Relaxed surfaces of W3Ta2Si10 (C2/m)

Miller indices refer to the conventional cell with roughly a = 8.6 Å, b = 3.2 Å, c = 15.2 Å, beta = 99.5°. A slab's termination, or an adsorbate's site, needn't be the most stable one. Unless it was free, the lattice is the bulk crystal's, which may come from another functional.

A (114) slab (50 Si, 10 Ta and 15 W atoms), relaxed in r2SCAN:
75
Lattice="4.5763 0 0 -2.2586 19.8209 0 0 0 24.1079" pbc="T T F"
Si 1.13 3.362 7.421
Si 3.401 4.625 7.381
Si 3.512 7.223 7.439
Si 1.151 11.371 7.443
Si -1.177 12.608 7.408
Si 1.115 0.485 7.515
Ta 3.404 1.935 7.462
Si 1.129 8.471 7.493
Ta 3.427 9.918 7.491
Si -1.071 15.201 7.497
Si 1.154 16.492 7.501
Si 1.246 19.056 7.474
W 1.172 5.92 7.604
W 1.175 13.919 7.635
W -1.086 17.768 7.678
Si 2.316 1.263 9.739
Si -0.001 2.562 9.715
Ta 2.295 3.918 9.73
Si -0.002 5.278 9.715
Si 2.287 6.592 9.728
Si 2.323 9.219 9.747
Si 0.019 10.528 9.748
Si 0.019 13.244 9.746
W 0.006 7.911 9.774
Ta 2.313 11.876 9.764
Si 2.307 14.548 9.763
W 0.04 15.849 9.836
Si 2.334 17.153 9.798
Si 0.032 18.458 9.795
W 2.314 19.772 9.807
Si 1.144 0.637 12.037
W 3.432 1.938 12.029
Si 1.147 3.253 12.029
Si 3.44 4.567 12.043
Ta 1.148 5.914 12.031
Si 3.431 7.261 12.027
Si 1.152 8.578 12.038
W 3.448 9.887 12.054
Si 1.167 11.196 12.07
Si -1.111 12.513 12.081
Ta 1.172 13.859 12.076
Si -1.12 15.206 12.065
Si 1.172 16.52 12.079
W -1.113 17.835 12.079
Si 1.176 19.136 12.071
W 0.005 0.002 14.301
Si 2.287 1.315 14.312
Si -0.015 2.621 14.31
W 2.28 3.924 14.272
Si 0.013 5.225 14.344
Ta 0.007 7.897 14.344
W 2.313 11.863 14.334
Si 2.3 6.53 14.362
Si 2.3 9.246 14.36
Si -0.004 10.554 14.361
Si 0.033 13.181 14.38
Si 2.321 14.496 14.393
Ta 0.024 15.855 14.378
Si 2.321 17.212 14.393
Si 0.004 18.51 14.369
W 3.406 2.005 16.43
W 1.144 5.854 16.473
W 1.148 13.854 16.504
Si 1.073 0.717 16.634
Si 1.165 3.282 16.607
Si 3.39 4.572 16.611
Ta -1.108 9.856 16.617
Si 1.19 11.303 16.615
Ta -1.084 17.839 16.646
Si 1.204 19.289 16.593
Si 3.496 7.166 16.7
Si 1.168 8.403 16.665
Si -1.193 12.551 16.669
Si -1.081 15.148 16.727
Si 1.189 16.411 16.687

A (31-3) slab (60 Si, 12 Ta and 18 W atoms), relaxed in r2SCAN:
90
Lattice="6.4674 0 0 2.4296 15.6754 0 0 0 25.1503" pbc="T T F"
Si 4.1 0.888 7.426
Si 3.182 4.43 7.406
Si 1.683 10.254 7.43
Si 7.219 13.765 7.405
Si 4.83 14.632 7.416
Ta 5.551 3.173 7.509
Si 7.257 5.239 7.464
Si 2.544 7.298 7.454
Si 6.426 8.376 7.491
Ta 3.131 12.546 7.505
Si 1.437 2.069 7.552
W 4.914 6.306 7.605
W 4.073 9.359 7.606
Si 5.483 11.429 7.571
W 2.449 15.662 7.587
Ta 3.236 2.542 9.381
Ta 7.283 11.913 9.387
Si 1.631 0.377 9.492
Si 5.673 1.438 9.498
Si 0.768 3.623 9.474
Si 4.845 4.663 9.52
W 2.42 5.669 9.533
Si 6.499 6.695 9.509
Si 4.073 7.726 9.536
W 1.627 8.742 9.515
Si 5.674 9.763 9.518
Si 3.248 10.811 9.502
Si 4.815 13.012 9.464
Si 2.421 14.034 9.52
W 6.458 15.046 9.519
Si 3.243 0.833 11.536
Ta 0.822 1.903 11.545
Si 2.422 4.011 11.531
Si 7.296 10.205 11.53
Ta 4.868 11.289 11.547
Si 6.466 13.392 11.545
Si 4.845 2.969 11.556
W 6.467 5.039 11.567
Si 4.049 6.068 11.563
Si 1.613 7.108 11.566
W 5.672 8.132 11.584
Si 3.244 9.169 11.569
Si 2.423 12.354 11.554
W 4.045 14.425 11.568
Si 8.089 15.454 11.562
Si 0.832 0.202 13.596
Ta 4.854 1.267 13.603
Si 2.426 2.351 13.62
Si 6.478 3.387 13.581
W 4.05 4.424 13.566
Si 1.642 5.448 13.585
Si 5.673 6.488 13.587
W 3.255 7.517 13.583
Si 7.3 8.545 13.619
Si 4.877 9.587 13.595
Ta 2.432 10.653 13.605
Si 6.479 11.723 13.614
Si 4.062 12.778 13.588
W 8.107 13.807 13.582
Si 5.686 14.84 13.605
Si 6.474 1.745 15.648
Si 4.048 2.793 15.632
W 1.627 3.814 15.635
Si 5.649 4.83 15.614
Si 3.223 5.861 15.642
W 7.302 6.887 15.617
Si 4.877 7.893 15.63
W 5.693 13.185 15.631
Si 3.263 14.198 15.63
Si 2.487 8.933 15.676
Si 4.049 11.118 15.652
Si 8.091 12.179 15.658
Si 7.337 15.219 15.686
Ta 2.439 0.643 15.764
Ta 6.486 10.014 15.769
W 5.649 3.197 17.545
W 4.808 6.25 17.545
Ta 0.124 0.01 17.646
Si 4.239 1.127 17.579
Ta 4.171 9.384 17.641
Si 1.818 10.487 17.599
W 3.235 12.57 17.563
Si 1.572 2.302 17.72
Si 3.296 4.18 17.659
Si 7.178 5.258 17.696
Si 2.465 7.317 17.686
Si 6.54 8.126 17.744
Si 5.622 11.668 17.724
Si 7.322 13.599 17.734
Si 4.932 14.466 17.746

A (11-1) slab (40 Si, 8 Ta and 12 W atoms), relaxed in r2SCAN:
60
Lattice="4.5763 0 0 -1.1302 15.1479 0 0 0 25.8822" pbc="T T F"
Si 1.052 2.106 7.573
Si -0.009 5.223 7.596
Si 3.363 8.185 7.607
Si 2.197 11.167 7.577
Si 1.125 14.284 7.601
Ta 3.371 3.027 8.427
Ta -0.06 12.088 8.434
W 3.411 15.145 8.545
W 2.284 6.054 8.558
W 1.116 9.065 8.551
Si 2.292 0.854 9.406
Si 1.133 3.925 9.394
Si 0.024 6.929 9.425
Si 3.442 9.919 9.413
Si 2.281 13 9.386
Si 0.012 1.713 10.429
Si 3.433 4.798 10.447
Si 2.302 7.791 10.434
Si 1.16 10.773 10.436
Si 0.009 13.874 10.429
Ta 2.292 2.609 11.443
Ta 3.441 11.687 11.437
W 1.155 5.644 11.457
W 0.013 8.643 11.469
W 2.307 14.713 11.452
Si 1.156 0.412 12.443
Si 0 3.509 12.446
Si 3.449 6.501 12.445
Si 2.309 9.492 12.44
Si 1.145 12.587 12.447
Si 3.455 1.272 13.436
Si 2.29 4.367 13.442
Si 1.151 7.358 13.437
Si 0.023 10.349 13.436
Si 3.443 13.446 13.439
Ta 1.158 2.171 14.445
W 0.01 5.215 14.414
W 3.444 8.215 14.425
Ta 2.307 11.25 14.439
W 1.162 14.293 14.431
Si 3.44 3.086 15.446
Si 2.298 6.067 15.449
Si 1.167 9.06 15.436
Si 0.011 12.146 15.453
Si -1.116 15.132 15.453
Si 2.318 0.858 16.497
Si 1.158 3.94 16.469
Si 0 6.929 16.457
Si 3.467 9.933 16.488
Si 2.308 13.004 16.476
W 3.484 4.794 17.331
W 2.316 7.804 17.325
W 0.059 13.862 17.337
Ta 0.083 1.771 17.448
Ta 1.228 10.831 17.456
Si 2.402 2.691 18.305
Si 1.237 5.673 18.276
Si 0.032 8.635 18.286
Si 3.547 11.753 18.309
Si 2.344 14.723 18.281

A (001) slab (10 Si, 2 Ta and 3 W atoms), relaxed in r2SCAN with the first 5 atoms held:
15
Lattice="3.2315 0 0 -1.6157 4.2815 0 0 0 28.8988" pbc="T T F"
Si 0 1.223 12.474
Si 0 3.66 13.461
W 1.616 1.838 14.459
Si 0 0.014 15.433
Si 0 2.45 16.425
Si 1.616 1.764 7.561
W 1.616 4.269 8.494
Si 0 2.471 9.36
Si 1.616 0.635 10.367
Ta 1.616 3.066 11.439
W 1.616 0.621 17.393
Si 1.616 3.077 18.394
Si 0 1.254 19.421
Ta 0 3.735 20.393
Si 1.616 1.88 21.289

A (10-1) slab (30 Si, 6 Ta and 9 W atoms), relaxed in r2SCAN:
45
Lattice="3.2315 0 0 0 16.1871 0 0 0 25.4788" pbc="T T F"
Si 0 0.146 7.573
Si 0 3.06 7.555
Si 0 6.635 7.611
Si 0 9.712 7.587
Si 0 12.752 7.583
Ta 1.616 4.846 8.68
Ta 1.616 14.538 8.669
W 1.616 1.614 8.868
W 1.616 8.126 8.867
W 1.616 11.292 8.874
Si 0 3.233 10.102
Si 0 6.501 10.105
Si 0 12.908 10.098
Si 0 16.16 10.095
Si 0 9.708 10.152
Si 1.616 1.631 11.431
Si 1.616 4.829 11.396
Si 1.616 8.117 11.445
Si 1.616 11.315 11.44
Si 1.616 14.523 11.388
W 0 3.227 12.739
Ta 0 6.469 12.744
W 0 12.925 12.716
Ta 0 16.171 12.735
W 0 9.715 12.763
Si 1.616 4.822 14.048
Si 1.616 11.325 14.039
Si 1.616 14.523 14.034
Si 1.616 1.624 14.083
Si 1.616 8.117 14.091
Si 0 12.932 15.327
Si 0 3.22 15.377
Si 0 6.48 15.384
Si 0 9.732 15.381
Si 0 16.14 15.374
W 1.616 4.839 16.611
W 1.616 11.348 16.605
W 1.616 14.514 16.612
Ta 1.616 1.607 16.799
Ta 1.616 8.103 16.81
Si 0 3.393 17.924
Si 0 6.307 17.906
Si 0 9.888 17.896
Si 0 12.928 17.892
Si 0 16.006 17.868

A (101) slab (30 Si, 6 Ta and 9 W atoms), relaxed in r2SCAN:
45
Lattice="3.2315 0 0 0 18.6122 0 0 0 25.8783" pbc="T T F"
Si 0 17.683 7.541
Si 1.616 13.246 8.18
W 1.616 0.873 8.301
Si 0 2.816 8.845
Ta 0 15.294 8.765
Si 0 9.193 8.914
Si 1.616 17.248 9.464
Si 1.616 4.78 9.571
W 1.616 11.065 9.584
Ta 0 6.812 10.13
Si 0 12.981 10.087
Si 0 0.572 10.219
Si 1.616 8.757 10.839
W 1.616 2.559 10.899
Si 1.616 14.984 10.851
Si 0 4.509 11.525
Si 0 10.702 11.536
W 0 16.945 11.576
Si 1.616 6.517 12.249
Ta 1.616 12.703 12.248
Si 1.616 0.286 12.286
Si 0 2.236 12.95
W 0 8.466 12.939
Si 0 14.696 12.929
Ta 1.616 4.228 13.631
Si 1.616 10.414 13.63
Si 1.616 16.646 13.593
Si 0 6.229 14.343
W 0 18.598 14.302
Si 0 12.423 14.354
Si 1.616 1.947 15.027
Si 1.616 8.174 15.04
W 1.616 14.372 14.979
Ta 0 10.12 15.748
Si 0 16.36 15.659
Si 0 3.95 15.791
W 1.616 5.867 16.295
Si 1.616 12.151 16.308
Si 1.616 18.296 16.414
Si 0 7.738 16.964
Si 0 14.116 17.033
Ta 0 1.637 17.113
W 1.616 16.058 17.578
Si 1.616 3.685 17.698
Si 0 17.861 18.338

A (110) slab (40 Si, 8 Ta and 12 W atoms), relaxed in r2SCAN:
60
Lattice="4.5763 0 0 -2.2711 15.0192 0 0 0 27.9939" pbc="T T F"
Si 3.494 5.291 7.571
Si -0.078 2.081 8.184
W 1.16 6.011 8.446
Ta 2.224 3.209 8.842
Si -1.174 14.239 8.795
Si 3.477 7.142 9.141
Si -0.09 11.185 9.383
W 3.384 0.259 9.562
Si -0.039 4.224 9.676
Si 1.132 8.127 9.881
Ta 2.236 12.215 10.036
Si 1.134 1.258 10.246
Si 2.3 5.251 10.549
W -1.11 9.198 10.701
Si 0.002 13.315 10.791
Si 3.435 2.279 11.098
W 0.015 6.269 11.348
Si 1.195 10.231 11.366
Si 2.3 14.367 11.639
Ta 1.143 3.333 11.939
Si 2.309 7.327 12.109
Si -1.115 11.327 12.232
W 2.293 0.373 12.493
Si 3.426 4.401 12.748
Si 0.013 8.383 12.862
Ta 1.165 12.401 13.032
Si 0.009 1.382 13.324
Si 1.142 5.446 13.554
W 2.313 9.408 13.665
Si -1.131 13.482 13.851
Si 2.308 2.413 14.143
W 3.44 6.486 14.329
Si 0.034 10.449 14.44
Si 1.168 14.513 14.67
Ta 0.012 3.494 14.962
Si 1.164 7.512 15.132
Si 2.327 11.494 15.246
W 1.155 0.503 15.5
Si 2.292 4.568 15.762
Si -1.132 8.567 15.884
Ta 0.034 12.562 16.055
Si 3.453 1.528 16.355
Si -0.018 5.664 16.628
W 1.162 9.626 16.646
Si 2.318 13.616 16.896
Si 1.175 2.579 17.203
W 2.287 6.696 17.293
Si -1.124 10.643 17.444
Si 0.043 14.637 17.748
Ta 3.517 3.68 17.958
Si 0.045 7.768 18.113
Si 1.216 11.671 18.318
W 0.064 0.617 18.432
Si 1.267 4.71 18.611
Si 2.276 8.752 18.853
Si 2.351 1.656 19.199
Ta -1.047 12.686 19.152
W 0.016 9.884 19.548
Si 1.255 13.814 19.81
Si 2.259 10.604 20.423

A (201) slab (30 Si, 6 Ta and 9 W atoms), relaxed in r2SCAN with the first 17 atoms held:
45
Lattice="3.2315 0 0 1.6157 16.4414 0 0 0 26.3126" pbc="T T F"
Si 1.616 13.231 11.053
Si 3.231 15.36 11.355
W 3.231 0.981 11.609
Si 1.616 3.025 11.857
Si 3.231 5.084 12.086
Ta 1.616 7.172 12.373
Si 3.231 9.267 12.652
Si 1.616 11.32 12.876
Ta 3.231 13.415 13.156
Si 1.616 15.503 13.442
Si 1.616 1.121 13.671
W 3.231 3.164 13.92
Si 1.616 5.227 14.174
Si 3.231 7.356 14.475
W 1.616 9.415 14.716
Si 3.231 11.474 14.958
Si 1.616 13.603 15.259
Si 3.231 0.807 7.518
W 1.616 2.728 7.854
Si 3.231 4.75 7.956
Si 1.616 6.857 8.256
Ta 3.231 8.931 8.482
Si 1.616 11.032 8.765
Si 3.231 13.102 9.065
Ta 1.616 15.194 9.22
Si 1.616 0.811 9.491
Si 3.231 2.863 9.784
W 1.616 4.952 10.013
Si 3.231 7.009 10.255
Si 1.616 9.094 10.539
W 3.231 11.175 10.785
W 3.231 15.642 15.501
Si 3.231 1.273 15.743
Si 1.616 3.298 16.001
Ta 3.231 5.392 16.337
Si 1.616 7.53 16.554
Si 3.231 9.587 16.836
Ta 1.616 11.645 17.093
Si 3.231 13.741 17.24
Si 1.616 15.829 17.563
W 1.616 1.418 17.676
Si 3.231 3.333 18.029
Si 1.616 5.7 18.43
W 3.231 7.681 18.505
Si 1.616 9.608 18.805

A (100) slab (30 Si, 6 Ta and 9 W atoms), relaxed in r2SCAN:
45
Lattice="3.2315 0 0 0 15.1951 0 0 0 27.2632" pbc="T T F"
Si 0 13.723 7.588
Ta 1.616 11.721 7.757
Si 0 9.676 8.073
Si 1.616 7.552 8.295
W 0 5.581 8.723
Si 1.616 3.633 8.841
Si 0 1.297 9.05
W 1.616 14.454 9.417
Si 0 12.406 9.726
Si 1.616 10.328 9.964
W 0 8.293 10.26
Si 1.616 6.224 10.554
Si 0 4.194 10.808
Ta 1.616 2.08 11.009
Si 0 15.177 11.332
Si 1.616 13.149 11.677
Ta 0 11.039 11.979
Si 1.616 8.948 12.231
Si 0 6.909 12.529
W 1.616 4.862 12.802
Si 0 2.798 13.03
Si 1.616 0.671 13.297
W 0 13.807 13.632
Si 1.616 11.747 13.966
Si 0 9.62 14.234
W 1.616 7.557 14.461
Si 0 5.509 14.734
Si 1.616 3.47 15.032
Ta 0 1.379 15.285
Si 1.616 14.464 15.586
Si 0 12.436 15.931
Ta 1.616 10.339 16.254
Si 0 8.224 16.456
Si 1.616 6.195 16.709
W 0 4.125 17.003
Si 1.616 2.09 17.299
Si 0 0.012 17.537
W 1.616 13.159 17.846
Si 0 11.122 18.213
Si 1.616 8.785 18.422
W 0 6.837 18.541
Si 1.616 4.866 18.969
Si 0 2.742 19.191
Ta 1.616 0.697 19.507
Si 0 13.891 19.676

A (111) slab (40 Si, 8 Ta and 12 W atoms), relaxed in r2SCAN with the first 24 atoms held:
60
Lattice="4.5763 0 0 1.1642 15.4912 0 0 0 27.2124" pbc="T T F"
W 3.443 7.897 11.547
Si 4.596 2.688 11.564
Si 2.314 12.99 11.568
Si 2.308 3.869 12.15
Si 1.167 9.057 12.142
Ta 4.597 14.208 12.142
Ta 4.591 5.082 12.725
Si 3.445 10.233 12.725
Si 2.304 15.422 12.717
Si 3.428 1.111 13.303
Si 2.298 6.3 13.299
W 1.169 11.394 13.32
W 1.153 2.28 13.897
Si 4.578 7.472 13.883
Si 3.47 12.579 13.91
Si 3.455 3.448 14.49
W 2.302 8.656 14.473
Si 1.173 13.75 14.494
Si 1.167 4.628 15.076
Si 4.602 9.817 15.068
Ta 3.457 14.968 15.068
Si 4.575 0.69 15.643
Ta 3.45 5.842 15.651
Si 2.304 10.993 15.651
Si 2.358 15.275 7.519
Si 2.313 6.205 8.089
W 3.446 0.666 8.206
Si 1.196 1.93 8.658
W 4.565 7.087 8.773
Si 3.365 12.295 8.764
Si 3.391 3.036 9.197
Si 2.321 8.344 9.239
Ta 1.097 13.468 9.189
Ta 1.123 4.363 9.758
Si 4.568 9.437 9.792
Si 3.415 14.654 9.766
Si 3.408 5.539 10.326
Si 4.587 0.348 10.412
W 2.324 10.647 10.429
Si 4.623 11.786 10.903
W 2.296 1.517 10.996
Si 1.157 6.731 10.973
Si 1.159 7.031 16.243
W 4.599 12.161 16.2
Si 2.282 1.9 16.315
W 4.589 3.017 16.794
Si 2.314 13.33 16.8
Si 3.429 8.262 16.873
W 1.156 9.407 17.348
Si 4.645 14.496 17.445
Si 2.356 4.228 17.455
Ta 1.221 0.201 18.014
Si 4.623 5.377 17.954
Si 3.49 10.614 17.981
Si 3.536 1.372 18.44
Ta 2.373 6.64 18.538
Si 1.152 11.708 18.531
Si 4.647 7.756 19.018
W 3.481 12.952 18.995
Si 1.159 13.851 19.677

A (20-1) slab (30 Si, 6 Ta and 9 W atoms), relaxed in r2SCAN:
45
Lattice="3.2315 0 0 1.6157 15.1038 0 0 0 28.5002" pbc="T T F"
Si 3.231 10.479 7.527
W 1.616 8.837 8.481
Si 3.231 13.959 8.464
Ta 1.616 11.949 9.042
Si 1.616 1.678 9.213
Si 3.231 7.008 9.215
Si 1.616 5.137 10.02
Si 3.231 10.018 10.035
W 1.616 15.031 10.09
Ta 3.231 3.113 10.758
Si 1.616 8.152 10.889
Si 3.231 13.156 10.864
Si 1.616 1.187 11.703
W 3.231 6.27 11.713
Si 1.616 11.247 11.692
Si 1.616 4.358 12.5
W 3.231 9.369 12.577
Si 1.616 14.414 12.58
Si 3.231 2.419 13.362
Si 1.616 7.482 13.404
Ta 3.231 12.474 13.415
Si 3.231 5.585 14.248
W 1.616 0.515 14.25
Si 1.616 10.549 14.252
Ta 1.616 3.66 15.085
Si 3.231 8.652 15.097
Si 1.616 13.715 15.138
Si 3.231 1.72 15.92
W 1.616 6.765 15.924
Si 3.231 11.776 16
Si 3.231 4.887 16.808
W 1.616 9.864 16.787
Si 3.231 14.948 16.797
Si 1.616 2.979 17.637
Si 3.231 7.982 17.611
Ta 1.616 13.021 17.742
W 3.231 1.104 18.41
Si 1.616 6.117 18.465
Si 3.231 10.997 18.48
Si 1.616 9.126 19.285
Si 3.231 14.456 19.287
Ta 3.231 4.186 19.458
Si 1.616 2.175 20.036
W 3.231 7.297 20.019
Si 1.616 5.656 20.973

A (20-3) slab (30 Si, 6 Ta and 9 W atoms), relaxed in r2SCAN:
45
Lattice="3.2315 0 0 -1.6157 18.2368 0 0 0 26.6434" pbc="T T F"
Si 0 7.214 7.584
Si 0 3.667 8.277
W 1.615 8.814 8.594
Si -0.001 0.776 8.927
Ta 1.616 5.643 8.997
Si -0.001 10.627 9.416
Si 1.616 15.472 9.723
W 1.615 2.5 9.85
Si 0 7.546 10.091
Si 1.615 12.487 10.31
Ta 0 17.466 10.348
Si 0 4.337 10.728
Si 1.615 9.412 11.037
W 0 14.319 11.272
Si 0 1.135 11.402
Si 1.615 6.164 11.685
W 0 11.22 11.98
Si 1.616 16.175 12.116
Si 1.615 3.047 12.354
Ta 0 8.043 12.678
Si 1.616 13.064 12.878
Si 0 18.037 13.006
W 0 4.874 13.322
Si 1.616 9.949 13.638
Si 0 14.921 13.765
Ta 0 1.705 13.966
Si 1.616 6.702 14.289
Si -0.001 11.81 14.527
W 1.616 16.766 14.664
Si 1.616 3.585 14.959
Si 0 8.614 15.241
W 1.616 13.667 15.371
Si 1.616 0.337 15.607
Si 0 5.412 15.915
Ta 1.615 10.52 16.295
Si 0 15.499 16.333
Si 0 2.202 16.553
W 1.616 7.249 16.793
Si 0 12.513 16.921
Si 1.617 17.359 17.227
Ta 1.616 4.105 17.647
Si 0.001 8.972 17.716
W 1.616 0.934 18.049
Si 0 6.082 18.367
Si 0 2.535 19.059

A (11-2) slab (40 Si, 8 Ta and 12 W atoms), relaxed in r2SCAN:
60
Lattice="4.5763 0 0 0.0108 15.8625 0 0 0 26.9282" pbc="T T F"
Si 2.227 11.158 7.545
W 1.081 8.971 8.225
Si 1.143 14.186 8.171
Si 0.056 6.682 8.647
Ta 4.539 11.84 8.574
Si 4.523 1.225 8.667
Si 3.386 9.516 9.131
Si 3.372 4.347 9.32
W 3.434 14.827 9.256
Ta 2.263 1.987 9.696
Si 2.264 7.221 9.665
Si 2.29 12.566 9.683
Si 1.182 15.531 10.264
W 1.119 4.993 10.407
Si 1.139 10.203 10.365
Si 0.016 2.699 10.797
W 4.558 7.913 10.933
Si 0.014 13.228 10.879
Si 3.46 0.322 11.418
Si 3.424 5.634 11.494
Ta 3.422 10.9 11.468
Si 2.316 3.334 12.013
Si 2.287 8.552 12.028
W 2.312 13.88 12.043
Ta 1.169 1.011 12.59
Si 1.144 6.289 12.612
Si 1.134 11.611 12.635
W 0.026 3.99 13.165
Si 4.577 9.226 13.198
Si 0.034 14.529 13.154
Si 3.458 1.703 13.73
W 3.433 6.939 13.763
Si 3.436 12.263 13.774
Si 2.314 4.64 14.316
Ta 2.29 9.918 14.339
Si 2.335 15.181 14.293
Si 1.171 2.377 14.9
Si 1.143 7.595 14.915
W 1.158 12.912 14.885
Si 0.035 5.295 15.434
Ta 0.037 0.029 15.46
Si 4.575 10.607 15.51
W 3.477 3.016 15.995
Si 3.455 13.564 16.05
Si 3.443 8.23 16.131
W 2.339 5.936 16.521
Si 2.319 0.726 16.563
Si 2.287 11.261 16.664
Ta 1.196 8.942 17.232
Si 1.18 14.225 17.245
Si 1.195 3.708 17.263
Si 0.087 6.582 17.608
W 0.035 11.965 17.672
Si 0.073 1.414 17.797
Si 3.403 4.247 18.281
Si 3.512 9.704 18.261
Ta 3.507 14.951 18.354
W 2.378 1.958 18.704
Si 2.326 12.605 18.758
Si 1.242 15.634 19.383
